Relaxed crystal structures

Ca4LaPd3 (I4/mcm), relaxed in r2SCAN:
{"group": "I4/mcm", "cell": {"a": 7.553, "c": 14.964}, "sites": [["La", "4c", 0, 0, 0], ["Ca", "16l", 0.1716, 0.6716, 0.1468], ["Pd", "4a", 0, 0, 0.25], ["Pd", "8h", 0.3734, 0.8734, 0]]}

Y3PdCu (R3), relaxed in r2SCAN:
{"group": "R3", "cell": {"a": 8.77, "c": 16.421}, "sites": [["Y", "3a", 0, 0, 0], ["Y", "3a", 0, 0, 0.2065], ["Y", "3a", 0, 0, 0.7942], ["Y", "9b", 0.1003, 0.4162, 0.0745], ["Y", "9b", 0.9033, 0.5856, 0.9252], ["Pd", "9b", 0.3133, 0.2509, 0.1005], ["Cu", "9b", 0.6876, 0.7468, 0.8987]]}

Y3PdAg (R3), relaxed in r2SCAN:
{"group": "R3", "cell": {"a": 8.92, "c": 16.735}, "sites": [["Y", "3a", 0, 0, 0], ["Y", "3a", 0, 0, 0.1984], ["Y", "3a", 0, 0, 0.7849], ["Y", "9b", 0.106, 0.4202, 0.0724], ["Y", "9b", 0.906, 0.5807, 0.9231], ["Pd", "9b", 0.3145, 0.2591, 0.0948], ["Ag", "9b", 0.6894, 0.7468, 0.8968]]}

Er3PdCu (R3), relaxed in r2SCAN:
{"group": "R3", "cell": {"a": 8.61, "c": 16.165}, "sites": [["Er", "3a", 0, 0, 0], ["Er", "3a", 0, 0, 0.2069], ["Er", "3a", 0, 0, 0.795], ["Er", "9b", 0.0993, 0.4179, 0.0748], ["Er", "9b", 0.903, 0.5836, 0.925], ["Pd", "9b", 0.3133, 0.2527, 0.0996], ["Cu", "9b", 0.6874, 0.7454, 0.8998]]}

Y3PdCu (R3), relaxed in revTPSS:
{"group": "R3", "cell": {"a": 8.719, "c": 16.238}, "sites": [["Y", "3a", 0, 0, 0], ["Y", "3a", 0, 0, 0.208], ["Y", "3a", 0, 0, 0.794], ["Y", "9b", 0.0989, 0.4176, 0.0746], ["Y", "9b", 0.9016, 0.5839, 0.9258], ["Pd", "9b", 0.3113, 0.2494, 0.1011], ["Cu", "9b", 0.6892, 0.7493, 0.8987]]}

Sc3PdCu (P4/nmm), relaxed in r2SCAN:
{"group": "P4/nmm", "origin": 2, "cell": {"a": 3.277, "c": 17.667}, "sites": [["Sc", "2c", 0.25, 0.25, 0.0678], ["Sc", "2c", 0.25, 0.25, 0.2492], ["Sc", "2c", 0.25, 0.25, 0.4352], ["Cu", "2c", 0.25, 0.25, 0.841], ["Pd", "2c", 0.25, 0.25, 0.6576]]}

Er5Pd2Cu2 (I4/mmm), relaxed in r2SCAN:
{"group": "I4/mmm", "cell": {"a": 3.425, "c": 32.999}, "sites": [["Er", "2a", 0, 0, 0], ["Er", "4e", 0, 0, 0.1051], ["Er", "4e", 0, 0, 0.2074], ["Pd", "4e", 0, 0, 0.4476], ["Cu", "4e", 0, 0, 0.3428]]}

Er5Pd2Cu2 (I4/mmm), relaxed in r2SCAN:
{"group": "I4/mmm", "cell": {"a": 3.463, "c": 32.047}, "sites": [["Er", "2a", 0, 0, 0], ["Er", "4e", 0, 0, 0.105], ["Er", "4e", 0, 0, 0.2106], ["Cu", "4e", 0, 0, 0.4474], ["Pd", "4e", 0, 0, 0.3424]]}

Y5Pd2Cu2 (I4/mmm), relaxed in r2SCAN:
{"group": "I4/mmm", "cell": {"a": 3.517, "c": 32.66}, "sites": [["Y", "2a", 0, 0, 0], ["Y", "4e", 0, 0, 0.1048], ["Y", "4e", 0, 0, 0.21], ["Cu", "4e", 0, 0, 0.4474], ["Pd", "4e", 0, 0, 0.3428]]}

Lu5Pd2Cu2 (I4/mmm), relaxed in r2SCAN:
{"group": "I4/mmm", "cell": {"a": 3.406, "c": 32.486}, "sites": [["Lu", "2a", 0, 0, 0], ["Lu", "4e", 0, 0, 0.1035], ["Lu", "4e", 0, 0, 0.2079], ["Cu", "4e", 0, 0, 0.449], ["Pd", "4e", 0, 0, 0.344]]}

Er5Pd2Cu (I4/mcm), relaxed in r2SCAN:
{"group": "I4/mcm", "cell": {"a": 7.512, "c": 13.353}, "sites": [["Er", "4c", 0, 0, 0], ["Er", "16l", 0.1638, 0.6638, 0.1452], ["Cu", "4a", 0, 0, 0.25], ["Pd", "8h", 0.3665, 0.8665, 0]]}

Lu5Pd2Cu (I4/mcm), relaxed in r2SCAN:
{"group": "I4/mcm", "cell": {"a": 7.375, "c": 13.458}, "sites": [["Lu", "4c", 0, 0, 0], ["Lu", "16l", 0.1641, 0.6641, 0.1472], ["Cu", "4a", 0, 0, 0.25], ["Pd", "8h", 0.3657, 0.8657, 0]]}
